Relaxed structures from a DFT study of these cases:
- Ru in place of one Al atom in the top plane of the Al/Sc-terminated Al3Sc(111) surface
- Ru in place of one Al atom 2.5 Å below the Al/Sc-terminated Al3Sc(111) surface
- Ru in place of one Al atom 4.9 Å below the Al/Sc-terminated Al3Sc(111) surface

They can include metastable forms, forms that only their symmetry keeps from distorting, and reference structures, such as a clean host or a free molecule. Many lattices were held, and may come from another functional. Learned potentials proposed many of the starting structures, and made any amorphous part.

A slab (53 Al, 1 Ru and 18 Sc atoms), relaxed in rev-vdW-DF2 with the first 24 atoms held:
72
Lattice="10.0212 0 0 -5.0106 8.6786 0 0 0 25.3" pbc="T T F"
Sc 3.34 0 5.5
Al 8.351 0 5.5
Al 0.835 1.446 5.5
Al 5.846 1.446 5.5
Sc -1.67 2.893 5.5
Al 3.34 2.893 5.5
Al 0.835 4.339 5.5
Al 5.846 4.339 5.5
Al -1.67 5.786 5.5
Sc 3.34 5.786 5.5
Al -4.176 7.232 5.5
Al 0.835 7.232 5.5
Al 1.67 0 7.862
Sc 6.681 0 7.862
Al -0.835 1.446 7.862
Al 4.176 1.446 7.862
Sc 1.67 2.893 7.862
Al 6.681 2.893 7.862
Al -0.835 4.339 7.862
Al 4.175 4.339 7.862
Sc -3.34 5.786 7.862
Al 1.67 5.786 7.862
Al -0.835 7.232 7.862
Al 4.175 7.232 7.862
Sc 0 0.002 10.242
Al 5.012 0.003 10.241
Al 7.517 1.447 10.235
Al 2.504 1.452 10.241
Al 0.007 2.892 10.235
Sc 5.013 2.894 10.242
Al -2.509 4.344 10.235
Al 2.506 4.339 10.24
Sc 0.001 5.787 10.241
Al 5.016 5.787 10.242
Al -2.506 7.232 10.24
Al 2.508 7.235 10.241
Sc 3.334 0.003 12.619
Al 8.365 0.002 12.612
Al 0.83 1.442 12.621
Al 5.841 1.459 12.612
Sc -1.663 2.904 12.599
Al 3.337 2.893 12.616
Al 0.842 4.337 12.606
Al 5.844 4.333 12.621
Al -1.676 5.79 12.606
Sc 3.346 5.782 12.619
Al -4.173 7.229 12.616
Al 0.834 7.231 12.604
Al 4.134 1.431 15.017
Al 9.138 1.465 15.029
Sc 1.656 2.9 14.975
Al 6.72 2.861 15.028
Al -0.836 4.336 14.975
Al 4.171 4.341 15.029
Sc -3.327 5.777 14.976
Al 1.713 5.767 15.022
Al 4.183 7.189 15.017
Al -0.873 7.26 15.022
Al -3.338 8.676 15.029
Sc 1.668 8.675 14.96
Ru 7.467 1.362 17.089
Sc 9.973 0.005 17.334
Sc 5.038 2.854 17.333
Sc -0.02 5.752 17.29
Al 5.05 -0.001 17.444
Al -0.159 2.829 17.401
Al 7.54 4.167 17.4
Al 2.484 7.267 17.445
Al 2.491 1.425 17.494
Al 2.519 4.374 17.531
Al 4.998 5.763 17.493
Al -2.482 7.262 17.531

A slab (53 Al, 1 Ru and 18 Sc atoms), relaxed in rev-vdW-DF2 with the first 24 atoms held:
72
Lattice="10.0212 0 0 -5.0106 8.6786 0 0 0 25.3" pbc="T T F"
Sc 3.34 0 5.5
Al 8.351 0 5.5
Al 0.835 1.446 5.5
Al 5.846 1.446 5.5
Sc -1.67 2.893 5.5
Al 3.34 2.893 5.5
Al 0.835 4.339 5.5
Al 5.846 4.339 5.5
Al -1.67 5.786 5.5
Sc 3.34 5.786 5.5
Al -4.176 7.232 5.5
Al 0.835 7.232 5.5
Al 1.67 0 7.862
Sc 6.681 0 7.862
Al -0.835 1.446 7.862
Al 4.176 1.446 7.862
Sc 1.67 2.893 7.862
Al 6.681 2.893 7.862
Al -0.835 4.339 7.862
Al 4.175 4.339 7.862
Sc -3.34 5.786 7.862
Al 1.67 5.786 7.862
Al -0.835 7.232 7.862
Al 4.175 7.232 7.862
Al 5.016 -0.001 10.239
Al 7.516 1.447 10.241
Al 2.507 1.453 10.232
Al 0.007 2.894 10.239
Sc 5.004 2.893 10.24
Al -2.508 4.346 10.239
Al 2.51 4.342 10.23
Sc 0.005 5.795 10.245
Al 5.016 5.791 10.232
Al -2.505 7.238 10.23
Al 2.502 7.236 10.239
Sc -5.008 8.673 10.24
Sc 3.336 0.006 12.615
Al 0.849 1.446 12.602
Al 5.843 1.432 12.607
Sc -1.663 2.906 12.613
Al 3.336 2.89 12.624
Al 0.858 4.33 12.593
Al 5.838 4.352 12.602
Al -1.691 5.801 12.593
Sc 3.347 5.785 12.615
Al 0.837 7.236 12.65
Al 5.845 7.228 12.623
Al 3.328 8.67 12.607
Al -0.752 1.322 14.846
Al 6.532 2.903 14.847
Al -0.746 4.494 14.836
Al 4.151 1.433 15.036
Sc 1.635 2.888 14.995
Al 4.15 4.361 15.044
Al 1.715 5.791 15.031
Sc 6.693 5.754 14.994
Al 4.175 7.204 15.036
Al -0.854 7.274 15.03
Al -3.309 8.668 15.043
Sc 6.721 0.07 15.064
Ru -1.638 2.946 16.454
Sc 9.897 0.164 17.295
Sc 5.213 2.868 17.296
Sc -0.064 5.676 17.272
Al 2.488 7.141 17.414
Al -0.072 8.619 17.414
Al 2.581 1.384 17.507
Al 2.582 4.393 17.504
Al 4.919 5.821 17.507
Al -2.499 7.325 17.503
Al 0.412 2.917 17.816
Al -2.691 4.707 17.814

A slab (53 Al, 1 Ru and 18 Sc atoms), relaxed in rev-vdW-DF2 with the first 24 atoms held:
72
Lattice="10.0212 0 0 -5.0106 8.6786 0 0 0 25.3" pbc="T T F"
Sc 3.34 0 5.5
Al 8.351 0 5.5
Al 0.835 1.446 5.5
Al 5.846 1.446 5.5
Sc -1.67 2.893 5.5
Al 3.34 2.893 5.5
Al 0.835 4.339 5.5
Al 5.846 4.339 5.5
Al -1.67 5.786 5.5
Sc 3.34 5.786 5.5
Al -4.176 7.232 5.5
Al 0.835 7.232 5.5
Al 1.67 0 7.862
Sc 6.681 0 7.862
Al -0.835 1.446 7.862
Al 4.176 1.446 7.862
Sc 1.67 2.893 7.862
Al 6.681 2.893 7.862
Al -0.835 4.339 7.862
Al 4.175 4.339 7.862
Sc -3.34 5.786 7.862
Al 1.67 5.786 7.862
Al -0.835 7.232 7.862
Al 4.175 7.232 7.862
Al 5.012 0 10.233
Al 2.505 1.448 10.231
Al 7.514 1.444 10.232
Sc 5.004 2.899 10.244
Al 2.499 4.341 10.235
Sc -0.002 5.782 10.249
Al 5.011 5.786 10.231
Al -2.5 7.228 10.235
Al 2.504 7.234 10.232
Sc -5.003 8.676 10.244
Al 0.012 2.896 10.251
Al -2.509 4.352 10.251
Al 0.835 1.432 12.614
Al 5.844 1.447 12.607
Al 3.314 2.9 12.602
Sc 8.343 2.879 12.596
Al 5.833 4.333 12.614
Sc 3.333 5.786 12.605
Al -4.156 7.213 12.602
Al 0.837 7.236 12.593
Sc -1.667 8.672 12.604
Al 3.341 8.678 12.606
Al 0.769 4.355 12.706
Al -1.624 5.736 12.707
Sc 1.668 8.675 14.922
Al 4.161 1.397 14.997
Al -0.858 1.56 15.013
Sc 1.669 2.874 14.976
Al 6.789 2.93 15.013
Ru -0.823 4.36 15.003
Al 4.146 4.355 15.006
Al 1.603 5.749 14.978
Sc 6.664 5.775 14.976
Al -0.834 7.156 14.978
Al 4.139 7.195 14.997
Al -3.314 8.662 15.004
Sc 5.007 2.868 17.267
Sc -0.028 5.738 17.285
Sc 4.99 8.663 17.266
Al -0.061 2.9 17.367
Al -2.469 4.291 17.367
Al 2.502 7.195 17.423
Al -0.031 8.656 17.422
Al 2.503 1.413 17.49
Al 7.492 1.405 17.469
Al 2.54 4.328 17.548
Al 4.984 5.767 17.49
Al -2.533 7.257 17.548

A slab (53 Al, 1 Ru and 18 Sc atoms), relaxed in rev-vdW-DF2 with the first 24 atoms held:
72
Lattice="10.0212 0 0 -5.0106 8.6786 0 0 0 25.3" pbc="T T F"
Sc 3.34 0 5.5
Al 8.351 0 5.5
Al 0.835 1.446 5.5
Al 5.846 1.446 5.5
Sc -1.67 2.893 5.5
Al 3.34 2.893 5.5
Al 0.835 4.339 5.5
Al 5.846 4.339 5.5
Al -1.67 5.786 5.5
Sc 3.34 5.786 5.5
Al -4.176 7.232 5.5
Al 0.835 7.232 5.5
Al 1.67 0 7.862
Sc 6.681 0 7.862
Al -0.835 1.446 7.862
Al 4.176 1.446 7.862
Sc 1.67 2.893 7.862
Al 6.681 2.893 7.862
Al -0.835 4.339 7.862
Al 4.175 4.339 7.862
Sc -3.34 5.786 7.862
Al 1.67 5.786 7.862
Al -0.835 7.232 7.862
Al 4.175 7.232 7.862
Al 5.025 0.002 10.246
Al 7.522 1.436 10.23
Al 2.499 1.46 10.246
Al -0.014 2.902 10.222
Sc 5.001 2.876 10.209
Al 2.494 4.339 10.23
Sc -0.006 5.79 10.234
Al -2.503 7.236 10.229
Al 2.52 7.224 10.222
Sc -5.004 8.676 10.234
Al 7.447 4.354 10.329
Al 5.057 5.733 10.328
Sc 3.341 0.001 12.604
Al 0.841 1.422 12.605
Al 5.837 1.568 12.604
Sc -1.64 2.872 12.609
Al 3.45 2.946 12.605
Al 0.832 4.339 12.598
Ru 5.852 4.349 12.605
Al -1.774 5.734 12.592
Sc 3.307 5.801 12.609
Al 5.853 7.116 12.592
Al 0.811 7.225 12.605
Al 3.342 8.675 12.598
Sc 6.665 0 14.935
Sc 1.678 2.879 14.936
Al 6.653 2.931 14.881
Al 4.222 4.334 14.882
Al 4.143 1.39 15.008
Al 9.144 1.482 15.027
Al -0.837 4.298 15.012
Al 1.723 5.767 15.028
Sc 6.676 5.778 14.965
Al -0.85 7.23 14.982
Al 4.141 7.209 15.013
Al -3.334 8.665 14.982
Sc 4.998 2.87 17.259
Sc -0.007 5.765 17.289
Sc 4.997 8.662 17.289
Al 7.518 4.272 17.434
Al 4.952 5.754 17.434
Al 2.503 1.415 17.481
Al 7.522 1.445 17.506
Al -0.016 2.873 17.506
Al 2.501 4.343 17.507
Al -2.506 7.231 17.474
Al 2.496 7.208 17.507
Al -0.025 8.66 17.479
